Relaxed surfaces of CdSc4HfAs6O24 (Cm)

Miller indices refer to the conventional cell with roughly a = 9.1 Å, b = 6.8 Å, c = 14.1 Å, beta = 103.2°. A slab's termination, or an adsorbate's site, needn't be the most stable one. Unless it was free, the lattice is the bulk crystal's, which may come from another functional.

A (010) slab (18 As, 3 Cd, 3 Hf, 72 O and 12 Sc atoms), relaxed in r2SCAN:
108
Lattice="9.1573 0 0 3.2178 13.6348 0 0 0 24.3963" pbc="T T F"
O 6.331 1.917 7.537
O 3.258 3.559 7.507
O 10.556 6.65 7.596
O 7.417 8.191 7.592
O 5.545 11.125 7.608
O 11.54 12.704 7.583
O 5.773 4.705 8.491
O 9.178 1.693 8.552
As 4.09 4.556 8.6
O 1.739 0.006 8.714
Cd 7.625 3.396 8.71
O 8.088 5.725 8.745
O 3.864 6.233 8.708
O 4.842 8.519 8.725
As 8.252 9.074 8.731
O 9.959 9.15 8.717
O 3.015 10.213 8.737
As 4.72 10.218 8.739
O 8.117 10.773 8.733
As 3.238 13.612 8.685
O 3.872 1.088 8.763
As 5.599 1.108 8.766
O 10.046 4.051 8.776
As 9.777 5.738 8.753
O 8.921 13.039 8.77
Hf 2.135 2.325 8.892
Sc 6.271 6.88 8.892
Sc 2.575 7.911 8.917
Sc 10.366 11.421 8.915
Sc 6.726 12.378 8.925
O 3.47 3.683 9.957
O 10.449 6.534 10.117
O 7.558 8.321 10.106
O 5.426 10.988 10.11
O 11.682 12.918 10.086
O 6.251 1.816 10.176
O 1.723 1.934 10.893
O 5.937 6.54 10.929
O 2.907 8.292 10.943
O 7.907 3.652 10.969
O 10.089 11.076 10.952
O 7.03 12.764 10.955
As 1.012 1.137 12.198
O 8.482 1.169 12.198
O 4.441 1.622 12.198
Hf 6.615 2.276 12.198
Cd 3.114 3.494 12.198
O 5.453 4.054 12.198
O 1.168 4.6 12.198
As 8.649 4.558 12.198
As 5.182 5.721 12.198
O 3.518 5.826 12.198
O 8.441 6.235 12.198
Sc 10.744 6.791 12.198
Sc 7.26 7.984 12.198
O 9.494 8.565 12.198
As 3.682 9.097 12.198
O 5.368 9.063 12.198
As 9.311 10.231 12.198
O 7.63 10.278 12.198
O 3.504 10.777 12.198
Sc 5.727 11.319 12.198
Sc 11.397 12.504 12.198
O 4.442 13.111 12.198
As 7.822 13.588 12.198
O 9.513 13.559 12.198
O 7.907 3.652 13.427
O 10.089 11.076 13.445
O 7.03 12.764 13.441
O 1.723 1.934 13.503
O 5.937 6.54 13.467
O 2.907 8.292 13.454
O 6.251 1.816 14.22
O 10.449 6.534 14.28
O 7.558 8.321 14.291
O 5.426 10.988 14.286
O 11.682 12.918 14.31
O 3.47 3.683 14.44
Hf 2.135 2.325 15.504
Sc 6.271 6.88 15.504
Sc 2.575 7.911 15.48
Sc 10.366 11.421 15.482
Sc 6.726 12.378 15.471
O 3.872 1.088 15.633
As 5.599 1.108 15.63
O 10.046 4.051 15.621
As 9.777 5.738 15.644
O 8.921 13.039 15.626
O 1.739 0.006 15.682
Cd 7.625 3.396 15.686
O 8.088 5.725 15.651
O 3.864 6.233 15.689
O 4.842 8.519 15.671
As 8.252 9.074 15.665
O 9.959 9.15 15.68
O 3.015 10.213 15.659
As 4.72 10.218 15.657
O 8.117 10.773 15.663
As 3.238 13.612 15.712
O 9.178 1.693 15.844
As 4.09 4.556 15.796
O 5.773 4.705 15.906
O 10.556 6.65 16.801
O 7.417 8.191 16.805
O 5.545 11.125 16.788
O 11.54 12.704 16.813
O 6.331 1.917 16.86
O 3.258 3.559 16.889

A (101) slab (18 As, 3 Cd, 3 Hf, 72 O and 12 Sc atoms), relaxed in r2SCAN with the first 36 atoms held:
108
Lattice="6.7741 0 0 0 18.4134 0 0 0 24.4445" pbc="T T F"
O 3.387 0.523 10.89
O 0 13.389 10.901
O 3.387 6.53 10.952
O 0 7.267 10.964
O 3.387 12.649 10.956
O 0 1.148 11.065
As 3.387 1.569 12.224
O 2.12 2.683 12.237
O 4.654 2.683 12.237
Sc 0 3.067 12.209
Sc 3.387 4.597 12.231
O 1.266 5.025 12.246
O 5.508 5.025 12.246
As 0 6.13 12.214
As 3.387 7.654 12.203
O 2.13 8.785 12.199
O 4.644 8.785 12.199
Sc 0 9.183 12.199
Sc 3.387 10.698 12.168
O 1.26 11.134 12.198
O 5.514 11.134 12.198
As 0 12.253 12.162
As 3.387 13.759 12.217
O 2.076 14.809 12.211
O 4.698 14.809 12.211
Hf 0 15.335 12.225
Cd 3.387 16.883 12.247
O 1.208 17.215 12.184
O 5.566 17.215 12.184
As 0 18.399 12.266
O 0 13.419 13.379
O 3.387 0.51 13.515
O 3.387 6.552 13.479
O 0 7.264 13.467
O 3.387 12.636 13.489
O 0 1.066 13.554
O 0 3.573 7.528
O 3.387 16.617 7.53
O 3.387 4.314 7.585
O 0 9.505 7.59
O 3.387 10.475 7.6
O 0 15.61 7.62
O 2.205 1.806 8.604
O 4.569 1.806 8.604
As 3.387 3.06 8.68
O 2.148 8.082 8.731
O 4.626 8.082 8.731
As 3.387 9.239 8.728
As 0 10.71 8.734
O 1.233 11.899 8.725
O 5.541 11.899 8.725
O 2.153 14.177 8.658
O 4.621 14.177 8.658
As 3.387 15.356 8.652
Cd 0 1.651 8.819
As 0 4.656 8.768
O 1.243 5.846 8.765
O 5.531 5.846 8.765
As 0 16.802 8.781
O 1.289 17.902 8.8
O 5.485 17.902 8.8
Sc 3.387 6.049 8.911
Sc 0 7.746 8.918
Sc 3.387 12.18 8.889
Sc 0 13.838 8.864
Hf 3.387 18.338 8.918
O 3.387 16.41 10.004
O 3.387 4.063 10.08
O 0 9.682 10.109
O 3.387 10.289 10.097
O 0 15.726 10.132
O 0 3.691 10.171
O 0 3.523 14.32
O 3.387 4.139 14.329
O 0 9.607 14.277
O 3.387 10.272 14.319
O 0 15.908 14.258
O 3.387 16.31 14.485
Sc 0 1.621 15.541
Sc 3.387 6.014 15.511
Sc 0 7.7 15.494
Hf 3.387 12.184 15.525
Sc 3.387 18.293 15.526
As 0 10.635 15.639
O 1.288 11.747 15.626
O 5.486 11.747 15.626
O 2.144 1.93 15.736
O 4.63 1.93 15.736
As 3.387 3.086 15.703
As 0 4.578 15.673
O 1.233 5.767 15.672
O 5.541 5.767 15.672
O 2.146 8.047 15.698
O 4.628 8.047 15.698
As 3.387 9.198 15.676
Cd 0 13.86 15.678
As 0 16.902 15.672
O 1.251 18.07 15.684
O 5.523 18.07 15.684
O 2.211 14.034 15.867
O 4.563 14.034 15.867
As 3.387 15.313 15.868
O 0 3.392 16.838
O 3.387 4.333 16.821
O 0 9.445 16.803
O 3.387 10.454 16.805
O 0 15.795 16.891
O 3.387 16.542 16.985
